Relaxed structures from a DFT study of Cu on Pt's site in free-standing monolayer 1T-PtSe2

They can include metastable forms and reference structures, such as a clean host or a free molecule. Learned potentials proposed many of the starting structures, and made any amorphous part.

A slab (CuPt24Se50, charge +2, net moment 1 μB), relaxed in r2SCAN+rVV10:
75
Lattice="18.4222 0 0 -9.2111 15.9541 0 0 0 19" pbc="T T F"
Se 1.799 1.04 8.209
Se 16.615 1.045 8.214
Se 5.514 1.061 8.172
Se 9.209 1.063 8.177
Se 12.903 1.066 8.184
Se 3.668 4.246 8.175
Se 14.739 4.247 8.184
Se -0.007 4.257 8.165
Se 7.358 4.256 8.173
Se 11.049 4.257 8.178
Se -1.845 7.444 8.173
Se 1.834 7.447 8.172
Se 12.895 7.447 8.177
Se 5.514 7.452 8.174
Se 9.204 7.453 8.172
Se -3.682 10.636 8.167
Se -0.001 10.637 8.171
Se 3.679 10.643 8.172
Se 11.049 10.649 8.172
Se 7.369 10.654 8.175
Se -5.521 13.824 8.156
Se -1.84 13.825 8.167
Se 1.843 13.83 8.174
Se 5.522 13.832 8.165
Se 9.211 13.878 8.209
Cu 0 0 9.494
Pt 11.056 0.003 9.505
Pt 14.747 0.004 9.505
Pt 1.834 3.178 9.5
Pt 5.523 3.189 9.5
Pt 9.206 3.192 9.505
Pt 12.89 3.195 9.511
Pt 16.581 3.183 9.506
Pt -0.001 6.379 9.501
Pt 3.681 6.377 9.501
Pt 7.365 6.384 9.502
Pt 11.049 6.385 9.504
Pt 14.737 6.379 9.505
Pt -5.526 9.576 9.496
Pt -1.839 9.57 9.498
Pt 1.845 9.571 9.501
Pt 5.529 9.579 9.501
Pt 9.212 9.576 9.5
Pt -7.37 12.773 9.492
Pt -3.679 12.76 9.49
Pt 0.005 12.763 9.498
Pt 3.687 12.766 9.502
Pt 7.376 12.777 9.499
Pt -5.535 15.952 9.493
Pt -1.845 15.952 9.497
Se -0.001 2.074 10.785
Se 3.687 2.122 10.836
Se 7.367 2.124 10.828
Se 11.051 2.13 10.834
Se 14.734 2.13 10.844
Se -1.838 5.305 10.829
Se 1.841 5.3 10.826
Se 5.531 5.312 10.83
Se 9.211 5.318 10.831
Se 12.893 5.32 10.834
Se -3.685 8.508 10.824
Se 0.006 8.502 10.831
Se 3.696 8.503 10.828
Se 7.377 8.509 10.83
Se 11.056 8.512 10.828
Se -5.529 11.708 10.816
Se -1.839 11.699 10.825
Se 1.853 11.699 10.831
Se 5.543 11.71 10.826
Se 9.218 11.7 10.835
Se -7.407 14.914 10.778
Se -3.693 14.889 10.817
Se 0.002 14.892 10.825
Se 3.699 14.895 10.828
Se 7.415 14.918 10.784

A slab (CuPt24Se50, charge +1), relaxed in r2SCAN+rVV10:
75
Lattice="18.4222 0 0 -9.2111 15.9541 0 0 0 19" pbc="T T F"
Se 1.802 1.041 8.213
Se 16.621 1.041 8.213
Se 5.514 1.06 8.178
Se 9.211 1.057 8.177
Se 12.909 1.06 8.178
Se 3.675 4.245 8.178
Se 14.747 4.246 8.178
Se 0 4.257 8.165
Se 7.364 4.252 8.173
Se 11.058 4.252 8.172
Se -1.84 7.447 8.176
Se 1.84 7.447 8.177
Se 5.521 7.448 8.177
Se 12.901 7.449 8.177
Se 9.211 7.451 8.173
Se -3.682 10.638 8.177
Se 0 10.636 8.181
Se 3.682 10.638 8.177
Se 7.372 10.649 8.178
Se 11.05 10.65 8.179
Se -5.525 13.826 8.165
Se -1.843 13.824 8.177
Se 1.842 13.824 8.177
Se 5.524 13.826 8.165
Se 9.211 13.875 8.215
Cu 0 0.001 9.499
Pt 3.672 0.001 9.5
Pt 7.365 0 9.499
Pt 11.058 0 9.499
Pt 14.75 0 9.499
Pt -1.837 3.181 9.499
Pt 1.836 3.181 9.499
Pt 5.525 3.19 9.5
Pt 9.211 3.19 9.496
Pt 12.897 3.19 9.5
Pt -3.682 6.378 9.499
Pt 0 6.381 9.498
Pt 3.682 6.378 9.499
Pt 7.368 6.382 9.496
Pt 11.054 6.382 9.496
Pt -5.529 9.577 9.499
Pt -1.843 9.573 9.503
Pt 1.843 9.572 9.503
Pt 5.529 9.576 9.5
Pt 9.211 9.574 9.5
Pt -7.375 12.774 9.5
Pt -3.686 12.764 9.499
Pt 0 12.764 9.503
Pt 3.685 12.764 9.499
Pt 7.374 12.773 9.5
Se -0.001 2.079 10.783
Se 3.686 2.129 10.835
Se 7.369 2.13 10.822
Se 11.054 2.13 10.821
Se 14.737 2.128 10.835
Se -1.839 5.306 10.82
Se 1.838 5.306 10.82
Se 5.529 5.317 10.822
Se 9.211 5.318 10.818
Se 12.894 5.317 10.821
Se -3.69 8.506 10.821
Se -0.001 8.504 10.827
Se 3.69 8.506 10.821
Se 7.371 8.508 10.822
Se 11.051 8.508 10.822
Se -5.536 11.709 10.821
Se -1.847 11.702 10.827
Se 1.846 11.702 10.828
Se 5.536 11.709 10.82
Se 9.211 11.698 10.835
Se -7.411 14.916 10.784
Se -3.697 14.895 10.821
Se 0 14.897 10.821
Se 3.697 14.895 10.82
Se 7.41 14.915 10.783

A slab (CuPt24Se50, charge +1, net moment 2 μB), relaxed in r2SCAN+rVV10:
75
Lattice="18.4222 0 0 -9.2111 15.9541 0 0 0 19" pbc="T T F"
Se 16.438 1.146 8.012
Se 12.885 1.059 8.141
Se 0.016 4.253 8.142
Se 14.737 4.267 8.141
Se 5.536 13.814 8.142
Se 1.785 1.007 8.245
Se 5.49 1.055 8.202
Se 9.206 1.054 8.177
Se 3.676 4.24 8.186
Se 7.359 4.248 8.18
Se 11.047 4.258 8.158
Se 1.844 7.447 8.174
Se 5.523 7.447 8.181
Se -1.839 7.452 8.173
Se 9.212 7.457 8.18
Se 12.901 7.455 8.178
Se -3.687 10.65 8.196
Se -0.003 10.638 8.185
Se 3.684 10.634 8.173
Se 7.377 10.65 8.185
Se 11.043 10.672 8.202
Se -5.534 13.831 8.217
Se -1.855 13.823 8.195
Se 1.838 13.822 8.172
Se 9.232 13.906 8.246
Pt 14.76 0.01 9.437
Pt 16.582 3.167 9.437
Cu 0.002 -0.001 9.499
Pt 7.361 0.002 9.51
Pt 1.834 3.175 9.5
Pt 5.521 3.19 9.515
Pt 9.213 3.189 9.493
Pt 12.9 3.189 9.465
Pt -3.677 6.376 9.492
Pt 0.003 6.375 9.487
Pt 3.682 6.377 9.501
Pt 7.369 6.382 9.5
Pt 11.056 6.381 9.493
Pt -1.843 9.572 9.509
Pt 1.844 9.572 9.502
Pt 5.53 9.577 9.501
Pt 9.209 9.578 9.515
Pt 12.89 9.578 9.511
Pt -3.687 12.765 9.538
Pt 0 12.765 9.509
Pt 3.692 12.764 9.486
Pt 7.379 12.778 9.5
Pt 1.851 15.951 9.492
Pt -7.37 12.787 9.564
Pt -5.547 15.943 9.564
Se -0.019 2.045 10.753
Se 7.374 2.132 10.83
Se 11.068 2.131 10.807
Se 14.747 2.122 10.784
Se -1.83 5.281 10.8
Se 1.835 5.302 10.816
Se 5.529 5.32 10.828
Se 9.216 5.315 10.817
Se 12.9 5.304 10.807
Se -3.688 8.499 10.826
Se 0.001 8.496 10.822
Se 3.689 8.506 10.821
Se 7.368 8.506 10.828
Se 11.052 8.502 10.83
Se -1.834 11.696 10.845
Se 1.854 11.705 10.822
Se 5.536 11.714 10.815
Se 0.007 14.899 10.825
Se 3.723 14.898 10.8
Se 7.429 14.946 10.753
Se 3.676 2.139 10.859
Se -5.525 11.688 10.861
Se 9.196 11.701 10.859
Se -3.672 14.895 10.861
Se -7.227 14.809 10.988

A slab (CuPt24Se50, charge +1, net moment 4 μB), relaxed in r2SCAN+rVV10:
75
Lattice="18.4222 0 0 -9.2111 15.9541 0 0 0 19" pbc="T T F"
Se 1.863 1.077 8.118
Se 16.562 1.076 8.124
Se 9.211 13.803 8.118
Se 5.507 1.058 8.173
Se 9.211 1.059 8.176
Se 12.916 1.058 8.175
Se -0.001 4.236 8.166
Se 3.668 4.241 8.174
Se 14.753 4.241 8.175
Se 7.363 4.251 8.176
Se 11.06 4.251 8.176
Se -1.838 7.441 8.178
Se 1.838 7.441 8.178
Se 5.522 7.448 8.177
Se 12.9 7.448 8.176
Se 9.211 7.453 8.176
Se -3.686 10.642 8.177
Se 0 10.637 8.177
Se 3.687 10.643 8.178
Se 7.373 10.657 8.173
Se 11.049 10.656 8.173
Se -5.542 13.836 8.164
Se -1.848 13.826 8.178
Se 1.849 13.826 8.178
Se 5.543 13.838 8.166
Cu 0 0 9.502
Pt 3.642 0 9.498
Pt 7.356 0 9.499
Pt 11.066 0.001 9.499
Pt 14.78 0 9.502
Pt -1.821 3.156 9.502
Pt 1.821 3.155 9.5
Pt 5.514 3.184 9.497
Pt 9.211 3.189 9.498
Pt 12.908 3.184 9.498
Pt -3.678 6.372 9.499
Pt 0 6.368 9.502
Pt 3.679 6.372 9.499
Pt 7.367 6.383 9.498
Pt 11.055 6.383 9.497
Pt -5.532 9.583 9.499
Pt -1.843 9.572 9.501
Pt 1.844 9.572 9.501
Pt 5.533 9.583 9.499
Pt 9.211 9.587 9.497
Pt -7.389 12.799 9.498
Pt -3.697 12.771 9.501
Pt 0 12.766 9.501
Pt 3.697 12.771 9.502
Pt 7.39 12.8 9.499
Se 3.668 2.117 10.833
Se 7.363 2.129 10.821
Se 11.059 2.129 10.821
Se 14.753 2.119 10.836
Se -1.838 5.3 10.826
Se 1.838 5.298 10.826
Se 5.525 5.312 10.821
Se 9.211 5.318 10.821
Se 12.898 5.313 10.821
Se -3.689 8.507 10.822
Se 0.001 8.502 10.823
Se 3.689 8.506 10.822
Se 7.373 8.514 10.821
Se 11.05 8.514 10.821
Se -5.542 11.714 10.824
Se -1.848 11.703 10.822
Se 1.849 11.703 10.823
Se 5.543 11.713 10.826
Se 9.212 11.719 10.833
Se -3.705 14.897 10.824
Se 0 14.896 10.822
Se 3.703 14.897 10.826
Se 0 2.151 10.882
Se -7.35 14.879 10.877
Se 7.347 14.878 10.882

A slab (CuPt24Se50, net moment 1 μB), relaxed in r2SCAN+rVV10:
75
Lattice="18.4222 0 0 -9.2111 15.9541 0 0 0 19" pbc="T T F"
Se 16.517 1.101 8.089
Se 1.802 1.012 8.242
Se 5.511 1.062 8.19
Se 9.207 1.064 8.176
Se 12.891 1.062 8.16
Se 0.008 4.25 8.156
Se 3.68 4.241 8.184
Se 7.361 4.253 8.184
Se 11.047 4.259 8.172
Se 14.737 4.26 8.16
Se -1.843 7.446 8.17
Se 1.845 7.443 8.169
Se 5.525 7.446 8.182
Se 12.893 7.449 8.176
Se 9.209 7.453 8.184
Se -3.686 10.64 8.185
Se 0.001 10.636 8.173
Se 3.688 10.635 8.169
Se 7.379 10.647 8.184
Se 11.048 10.651 8.19
Se -5.528 13.828 8.204
Se -1.846 13.826 8.185
Se 1.842 13.828 8.17
Se 5.535 13.823 8.156
Se 9.237 13.887 8.242
Cu 0.001 0 9.5
Pt 7.366 -0.001 9.507
Pt 11.057 0.001 9.493
Pt 14.751 0.006 9.467
Pt 1.834 3.177 9.5
Pt 5.522 3.188 9.513
Pt 9.209 3.191 9.501
Pt 12.895 3.192 9.484
Pt 16.582 3.177 9.467
Pt -3.683 6.379 9.494
Pt 0.001 6.376 9.487
Pt 3.681 6.376 9.5
Pt 7.367 6.383 9.506
Pt 11.052 6.384 9.501
Pt -5.527 9.576 9.507
Pt -1.84 9.571 9.499
Pt 1.845 9.571 9.494
Pt 5.531 9.579 9.5
Pt 9.211 9.578 9.513
Pt -7.37 12.777 9.534
Pt -3.683 12.762 9.517
Pt 0.003 12.763 9.499
Pt 3.69 12.766 9.487
Pt 7.377 12.777 9.5
Pt -5.539 15.948 9.534
Se -0.025 2.066 10.758
Se 3.677 2.131 10.844
Se 7.37 2.126 10.831
Se 11.058 2.128 10.816
Se 14.74 2.126 10.796
Se -1.835 5.304 10.811
Se 1.833 5.307 10.816
Se 5.524 5.319 10.831
Se 9.211 5.318 10.827
Se 12.898 5.314 10.816
Se -3.681 8.506 10.825
Se 0.004 8.501 10.816
Se 3.687 8.508 10.818
Se 7.367 8.511 10.831
Se 11.055 8.509 10.831
Se -5.525 11.694 10.841
Se -1.834 11.696 10.829
Se 1.851 11.701 10.816
Se 5.532 11.713 10.816
Se 9.204 11.704 10.844
Se -3.679 14.892 10.84
Se 0.005 14.89 10.824
Se 3.701 14.893 10.811
Se 7.41 14.943 10.757
Se -7.306 14.854 10.911

A slab (CuPt24Se50, net moment 3 μB), relaxed in r2SCAN+rVV10:
75
Lattice="18.4222 0 0 -9.2111 15.9541 0 0 0 19" pbc="T T F"
Se 16.55 1.087 8.089
Se 1.841 1.097 8.161
Se 5.492 1.06 8.193
Se 9.208 1.058 8.18
Se 12.913 1.054 8.163
Se 7.372 4.246 8.183
Se 11.062 4.248 8.181
Se 0.018 4.261 8.151
Se 3.692 4.26 8.171
Se 14.75 4.251 8.159
Se 5.534 7.442 8.175
Se 9.219 7.445 8.185
Se 12.897 7.45 8.18
Se -1.843 7.45 8.17
Se 1.846 7.452 8.174
Se -0.006 10.642 8.173
Se 3.685 10.633 8.177
Se 7.372 10.629 8.178
Se -3.699 10.65 8.184
Se 11.04 10.662 8.198
Se -5.569 13.846 8.204
Se -1.863 13.832 8.183
Se 1.843 13.826 8.172
Se 5.54 13.81 8.159
Se 9.189 13.82 8.179
Pt 3.631 0.012 9.534
Pt 7.353 0.003 9.506
Pt -1.81 3.161 9.456
Pt 1.844 3.199 9.492
Pt 5.521 3.192 9.507
Pt 9.218 3.185 9.505
Pt 12.918 3.179 9.49
Pt -3.675 6.373 9.494
Pt 0.003 6.382 9.489
Pt 3.686 6.386 9.5
Pt 7.373 6.377 9.503
Pt 11.061 6.376 9.506
Pt -1.849 9.578 9.497
Pt 1.839 9.577 9.5
Pt 5.526 9.569 9.503
Pt 9.209 9.572 9.513
Pt 12.887 9.581 9.509
Pt -3.707 12.775 9.513
Pt -0.007 12.77 9.497
Pt 3.691 12.763 9.494
Pt 7.368 12.756 9.507
Pt 11.021 12.791 9.544
Pt 5.579 15.943 9.464
Cu -9.21 15.952 9.496
Pt 1.857 15.952 9.495
Se 0.023 2.128 10.816
Se 3.671 2.145 10.84
Se 7.368 2.128 10.829
Se 11.073 2.122 10.82
Se 14.781 2.107 10.796
Se -1.827 5.29 10.804
Se 1.84 5.324 10.823
Se 5.527 5.321 10.825
Se 9.218 5.312 10.829
Se 12.911 5.304 10.819
Se -3.684 8.505 10.823
Se -0.007 8.509 10.818
Se 3.678 8.512 10.828
Se 7.366 8.503 10.828
Se 11.055 8.504 10.833
Se -5.539 11.704 10.844
Se -1.851 11.707 10.822
Se 1.84 11.709 10.819
Se 5.521 11.696 10.829
Se -3.704 14.901 10.838
Se 0.002 14.896 10.821
Se 3.719 14.895 10.806
Se 7.372 14.86 10.835
Se 9.193 11.694 10.851
Se -7.338 14.866 10.911

A slab (CuPt24Se50, charge +1), relaxed in HSE06:
75
Lattice="18.4601 0 0 -9.23 15.9869 0 0 0 19" pbc="T T F"
Se 1.808 1.044 8.234
Se 16.652 1.045 8.233
Se 5.526 1.061 8.199
Se 9.23 1.058 8.198
Se 12.935 1.061 8.199
Se 0 4.268 8.187
Se 3.682 4.255 8.198
Se 7.38 4.261 8.19
Se 11.081 4.261 8.19
Se 14.778 4.255 8.198
Se -1.843 7.463 8.201
Se 1.843 7.463 8.201
Se 5.531 7.465 8.198
Se 9.23 7.466 8.19
Se 12.929 7.465 8.198
Se -3.688 10.66 8.201
Se 0 10.658 8.207
Se 3.688 10.66 8.202
Se 7.386 10.671 8.199
Se 11.074 10.671 8.199
Se -5.534 13.853 8.188
Se -1.846 13.851 8.201
Se 1.846 13.851 8.201
Se 5.534 13.853 8.188
Se 9.23 13.9 8.236
Cu 0 0 9.5
Pt 3.684 0 9.5
Pt 7.38 0 9.499
Pt 11.08 0 9.499
Pt 14.777 0 9.5
Pt -1.842 3.19 9.499
Pt 1.842 3.19 9.499
Pt 5.538 3.197 9.497
Pt 9.23 3.197 9.492
Pt 12.922 3.197 9.497
Pt -3.69 6.392 9.499
Pt 0 6.395 9.501
Pt 3.69 6.392 9.499
Pt 7.384 6.395 9.492
Pt 11.076 6.395 9.492
Pt -5.54 9.596 9.499
Pt -1.846 9.592 9.506
Pt 1.846 9.592 9.507
Pt 5.54 9.595 9.5
Pt 9.23 9.592 9.498
Pt -7.388 12.797 9.5
Pt -3.692 12.79 9.502
Pt 0 12.79 9.507
Pt 3.692 12.79 9.503
Pt 7.388 12.797 9.5
Se -0.001 2.088 10.765
Se 3.696 2.134 10.812
Se 7.384 2.136 10.798
Se 11.076 2.136 10.798
Se 14.765 2.134 10.812
Se -1.844 5.317 10.8
Se 1.844 5.317 10.8
Se 5.542 5.327 10.797
Se 9.23 5.329 10.792
Se 12.918 5.327 10.797
Se -3.699 8.523 10.8
Se 0 8.522 10.808
Se 3.699 8.522 10.8
Se 7.387 8.524 10.798
Se 11.073 8.524 10.798
Se -5.548 11.732 10.8
Se -1.85 11.726 10.809
Se 1.85 11.726 10.809
Se 5.548 11.732 10.801
Se 9.23 11.72 10.813
Se -7.423 14.944 10.764
Se -3.704 14.926 10.8
Se 0 14.929 10.801
Se 3.704 14.926 10.801
Se 7.423 14.944 10.765

A slab (CuPt24Se50, charge +1, net moment 2 μB), relaxed in HSE06:
75
Lattice="18.4601 0 0 -9.23 15.9869 0 0 0 19" pbc="T T F"
Se 16.398 1.191 7.978
Se 12.892 1.07 8.143
Se 14.749 4.288 8.143
Se 5.499 1.051 8.232
Se 9.217 1.057 8.195
Se 3.681 4.244 8.209
Se 0.015 4.26 8.155
Se 7.364 4.258 8.199
Se 11.054 4.276 8.166
Se -1.844 7.467 8.19
Se 1.848 7.461 8.193
Se 5.532 7.464 8.201
Se 9.224 7.48 8.199
Se 12.923 7.476 8.195
Se -3.688 10.669 8.225
Se 0 10.658 8.209
Se 3.693 10.656 8.193
Se 7.396 10.676 8.209
Se 11.07 10.699 8.232
Se -1.854 13.846 8.225
Se 5.549 13.843 8.155
Se 1.841 13.85 8.19
Se 1.799 0.992 8.289
Se -5.526 13.848 8.258
Se 9.271 13.933 8.289
Pt 14.768 0.025 9.412
Pt 12.909 3.205 9.447
Pt 16.592 3.185 9.412
Cu -0.001 0 9.501
Pt 7.381 0 9.514
Pt 11.079 0 9.484
Pt 1.834 3.177 9.5
Pt 5.529 3.194 9.518
Pt 9.223 3.199 9.487
Pt -3.691 6.393 9.485
Pt 0.002 6.385 9.481
Pt 3.688 6.388 9.499
Pt 7.379 6.397 9.498
Pt 11.071 6.4 9.487
Pt -5.539 9.595 9.515
Pt -1.841 9.587 9.512
Pt 1.851 9.589 9.501
Pt 5.542 9.599 9.499
Pt 9.228 9.602 9.518
Pt 0.007 12.788 9.512
Pt 3.701 12.792 9.48
Pt 7.396 12.809 9.499
Pt -7.362 12.802 9.587
Pt -3.678 12.782 9.553
Pt -5.538 15.962 9.587
Se -0.041 2.055 10.712
Se 14.756 2.138 10.742
Se 7.429 14.994 10.711
Se 3.682 2.143 10.844
Se 7.389 2.137 10.809
Se 11.084 2.141 10.774
Se -1.839 5.288 10.767
Se 1.835 5.311 10.79
Se 5.538 5.331 10.805
Se 9.23 5.329 10.79
Se 12.918 5.318 10.775
Se -3.693 8.511 10.804
Se 0.006 8.507 10.8
Se 3.699 8.522 10.797
Se 7.382 8.526 10.805
Se 11.074 8.519 10.809
Se -1.823 11.711 10.833
Se 1.866 11.728 10.799
Se 5.548 11.742 10.789
Se 9.214 11.727 10.844
Se 0.014 14.929 10.804
Se 3.731 14.936 10.767
Se -5.519 11.699 10.857
Se -3.66 14.917 10.857
Se -7.166 14.795 11.022

A slab (CuPt24Se50, net moment 3 μB), relaxed in HSE06:
75
Lattice="18.4601 0 0 -9.23 15.9869 0 0 0 19" pbc="T T F"
Se 16.562 1.106 8.088
Se 1.854 1.108 8.175
Se 5.501 1.062 8.218
Se 9.226 1.059 8.204
Se 12.941 1.056 8.181
Se 0.019 4.274 8.167
Se 3.704 4.273 8.191
Se 7.388 4.254 8.206
Se 11.084 4.256 8.201
Se 14.777 4.263 8.173
Se -1.848 7.469 8.188
Se 1.851 7.469 8.192
Se 5.547 7.457 8.196
Se 9.237 7.459 8.208
Se 12.921 7.466 8.202
Se 7.387 10.646 8.203
Se -3.709 10.674 8.207
Se -0.007 10.665 8.193
Se 3.693 10.654 8.197
Se 11.06 10.683 8.224
Se 5.554 13.835 8.183
Se 9.207 13.84 8.205
Se -5.581 13.872 8.232
Se -1.869 13.861 8.205
Se 1.847 13.854 8.191
Pt -1.817 3.175 9.448
Cu 0 -0.001 9.499
Pt 3.641 0.01 9.539
Pt 7.367 0.003 9.508
Pt 1.85 3.211 9.487
Pt 5.532 3.199 9.508
Pt 9.237 3.19 9.506
Pt 12.944 3.186 9.485
Pt -3.683 6.388 9.491
Pt 0.003 6.398 9.484
Pt 3.694 6.4 9.498
Pt 7.388 6.389 9.504
Pt 11.084 6.388 9.506
Pt -1.854 9.599 9.495
Pt 1.842 9.598 9.497
Pt 5.536 9.586 9.503
Pt 9.227 9.588 9.517
Pt 12.913 9.599 9.511
Pt -3.714 12.801 9.517
Pt -0.007 12.796 9.495
Pt 3.698 12.788 9.492
Pt 7.38 12.775 9.513
Pt 1.863 15.984 9.493
Pt 5.59 15.977 9.461
Pt 11.048 12.812 9.552
Se 0.024 2.145 10.793
Se 7.384 2.133 10.809
Se 11.099 2.126 10.796
Se 14.812 2.114 10.768
Se 3.676 2.152 10.817
Se -1.83 5.303 10.776
Se 1.843 5.34 10.797
Se 5.537 5.332 10.803
Se 9.237 5.321 10.808
Se 12.939 5.313 10.794
Se -3.691 8.521 10.799
Se -0.007 8.528 10.793
Se 3.683 8.53 10.804
Se 7.379 8.517 10.808
Se 11.078 8.518 10.813
Se -5.547 11.724 10.828
Se -1.853 11.731 10.8
Se 1.843 11.733 10.795
Se 5.526 11.714 10.81
Se 9.211 11.713 10.834
Se -3.711 14.931 10.82
Se 0.004 14.928 10.797
Se 3.73 14.925 10.782
Se 7.377 14.879 10.823
Se -7.332 14.881 10.912

A slab (CuPt24Se50, net moment 1 μB), relaxed in HSE06:
75
Lattice="18.4601 0 0 -9.23 15.9869 0 0 0 19" pbc="T T F"
Se 16.535 1.112 8.1
Se 5.524 1.065 8.211
Se 9.227 1.066 8.199
Se 12.914 1.065 8.182
Se 0.008 4.261 8.178
Se 3.688 4.251 8.207
Se 7.377 4.262 8.207
Se 11.068 4.268 8.194
Se 14.764 4.272 8.182
Se -1.847 7.461 8.194
Se 1.849 7.459 8.194
Se 5.536 7.461 8.205
Se 9.227 7.467 8.207
Se 12.92 7.464 8.199
Se -3.693 10.662 8.208
Se 0.001 10.657 8.198
Se 3.695 10.656 8.194
Se 7.392 10.666 8.207
Se 11.069 10.671 8.211
Se 5.544 13.849 8.178
Se -5.539 13.856 8.229
Se -1.85 13.854 8.208
Se 1.845 13.856 8.194
Se 1.812 1.016 8.265
Se 9.254 13.91 8.266
Cu 0 0 9.499
Pt 7.382 -0.001 9.507
Pt 11.079 0.001 9.496
Pt 14.777 0.007 9.464
Pt 1.839 3.185 9.501
Pt 5.534 3.195 9.514
Pt 9.228 3.198 9.503
Pt 12.919 3.199 9.484
Pt 16.611 3.188 9.464
Pt -3.692 6.392 9.495
Pt 0 6.39 9.489
Pt 3.689 6.389 9.502
Pt 7.382 6.396 9.507
Pt 11.074 6.397 9.503
Pt -5.539 9.595 9.507
Pt -1.844 9.59 9.501
Pt 1.848 9.591 9.497
Pt 5.541 9.597 9.502
Pt 9.23 9.597 9.514
Pt -7.382 12.8 9.537
Pt -3.689 12.788 9.519
Pt 0.003 12.789 9.501
Pt 3.696 12.791 9.489
Pt 7.39 12.801 9.501
Pt -5.544 15.98 9.537
Se -0.026 2.076 10.735
Se 7.421 14.97 10.734
Se 3.686 2.137 10.823
Se 7.385 2.131 10.809
Se 11.081 2.133 10.795
Se 14.77 2.131 10.772
Se -1.84 5.316 10.791
Se 1.837 5.319 10.796
Se 5.535 5.33 10.81
Se 9.229 5.329 10.806
Se 12.923 5.325 10.795
Se -3.69 8.524 10.804
Se 0.003 8.519 10.797
Se 3.694 8.525 10.799
Se 7.382 8.528 10.81
Se 11.077 8.526 10.81
Se -5.535 11.717 10.82
Se -1.838 11.719 10.809
Se 1.854 11.725 10.797
Se 5.542 11.736 10.797
Se 9.222 11.726 10.824
Se -3.683 14.922 10.82
Se 0.004 14.921 10.804
Se 3.708 14.922 10.791
Se -7.304 14.876 10.9

A slab (CuPt24Se50, charge +2, net moment 1 μB), relaxed in HSE06:
75
Lattice="18.4601 0 0 -9.23 15.9869 0 0 0 19" pbc="T T F"
Se 16.407 1.186 7.975
Se 12.886 1.076 8.136
Se 0.016 4.256 8.143
Se 14.741 4.29 8.136
Se 5.553 13.846 8.143
Se 5.493 1.054 8.24
Se 9.21 1.066 8.197
Se 3.678 4.244 8.209
Se 7.352 4.266 8.208
Se 11.04 4.284 8.172
Se -1.847 7.464 8.177
Se 1.848 7.458 8.176
Se 5.525 7.468 8.198
Se 9.212 7.487 8.208
Se 12.912 7.478 8.197
Se -3.69 10.669 8.22
Se 0.001 10.657 8.191
Se 3.695 10.658 8.176
Se 7.394 10.679 8.208
Se 11.064 10.703 8.239
Se -1.855 13.848 8.22
Se 1.842 13.855 8.177
Se 1.802 0.99 8.293
Se -5.526 13.848 8.264
Se 9.274 13.932 8.293
Pt 14.768 0.028 9.402
Pt 12.903 3.208 9.446
Pt 16.59 3.184 9.402
Cu 0 0 9.499
Pt 7.382 -0.001 9.519
Pt 11.079 0.001 9.48
Pt 1.833 3.175 9.5
Pt 5.523 3.195 9.531
Pt 9.216 3.203 9.499
Pt -3.692 6.392 9.481
Pt 0.005 6.38 9.469
Pt 3.687 6.387 9.5
Pt 7.372 6.402 9.513
Pt 11.064 6.404 9.499
Pt -5.538 9.595 9.519
Pt -1.834 9.583 9.5
Pt 1.858 9.585 9.486
Pt 5.543 9.6 9.499
Pt 9.225 9.606 9.531
Pt 0.014 12.784 9.5
Pt 3.707 12.792 9.468
Pt 7.397 12.812 9.499
Pt -7.359 12.803 9.598
Pt -3.673 12.778 9.553
Pt -5.537 15.959 9.598
Se -0.044 2.055 10.706
Se 14.756 2.138 10.736
Se 7.428 14.997 10.706
Se 7.388 2.132 10.822
Se 11.085 2.138 10.779
Se -1.834 5.285 10.76
Se 1.837 5.308 10.791
Se 5.535 5.329 10.823
Se 9.229 5.329 10.808
Se 12.921 5.317 10.779
Se -3.682 8.509 10.802
Se 0.019 8.5 10.791
Se 3.705 8.519 10.801
Se 7.383 8.529 10.823
Se 11.078 8.523 10.822
Se -1.81 11.703 10.827
Se 1.879 11.721 10.791
Se 5.552 11.743 10.79
Se 0.021 14.921 10.801
Se 3.737 14.933 10.76
Se 3.678 2.141 10.856
Se -5.511 11.697 10.864
Se 9.215 11.731 10.856
Se -3.656 14.911 10.864
Se -7.176 14.801 11.025

A slab (CuPt24Se50, charge -1), relaxed in r2SCAN+rVV10:
75
Lattice="18.4222 0 0 -9.2111 15.9541 0 0 0 19" pbc="T T F"
Se 16.348 1.197 7.94
Se 12.874 1.063 8.144
Se 0.01 4.24 8.147
Se 14.727 4.273 8.144
Se 5.544 13.826 8.148
Se 5.51 1.065 8.197
Se 9.207 1.075 8.171
Se 3.681 4.233 8.193
Se 7.355 4.256 8.198
Se 11.031 4.267 8.169
Se -1.849 7.444 8.165
Se 1.849 7.438 8.161
Se 5.527 7.445 8.189
Se 12.884 7.444 8.171
Se 9.203 7.457 8.198
Se -3.688 10.642 8.197
Se 0.003 10.635 8.166
Se 3.695 10.634 8.162
Se 7.386 10.65 8.194
Se 11.044 10.65 8.198
Se -5.526 13.826 8.242
Se -1.849 13.827 8.197
Se 1.84 13.833 8.165
Se 1.8 0.976 8.279
Se 9.265 13.908 8.28
Pt 14.743 0.016 9.436
Pt 16.568 3.178 9.435
Cu 0.003 -0.002 9.505
Pt 11.052 0.003 9.49
Pt 1.826 3.163 9.501
Pt 5.517 3.185 9.528
Pt 9.205 3.193 9.507
Pt 12.889 3.194 9.465
Pt 0 6.37 9.475
Pt 3.679 6.372 9.501
Pt 7.363 6.385 9.519
Pt 11.048 6.386 9.507
Pt 14.734 6.382 9.49
Pt -5.523 9.573 9.515
Pt -1.837 9.568 9.497
Pt 1.848 9.569 9.485
Pt 5.533 9.582 9.502
Pt 9.212 9.584 9.529
Pt -3.678 12.76 9.539
Pt 0.007 12.761 9.497
Pt 3.695 12.77 9.475
Pt 7.385 12.791 9.502
Pt -1.841 15.951 9.514
Pt -7.357 12.775 9.568
Pt -5.531 15.938 9.567
Se -0.054 2.045 10.722
Se 7.412 14.978 10.723
Se 7.371 2.121 10.839
Se 11.06 2.127 10.808
Se 14.737 2.128 10.762
Se -1.832 5.303 10.806
Se 1.826 5.304 10.81
Se 5.516 5.32 10.842
Se 9.208 5.32 10.838
Se 12.899 5.312 10.808
Se -3.673 8.511 10.834
Se 0.009 8.497 10.806
Se 3.684 8.509 10.815
Se 7.362 8.516 10.842
Se 11.06 8.51 10.839
Se -1.82 11.687 10.836
Se 1.857 11.698 10.806
Se 5.53 11.721 10.81
Se 0.004 14.88 10.834
Se 3.702 14.889 10.806
Se 3.667 2.129 10.855
Se -5.517 11.682 10.86
Se 9.201 11.714 10.856
Se -3.664 14.891 10.86
Se -7.142 14.76 11.06
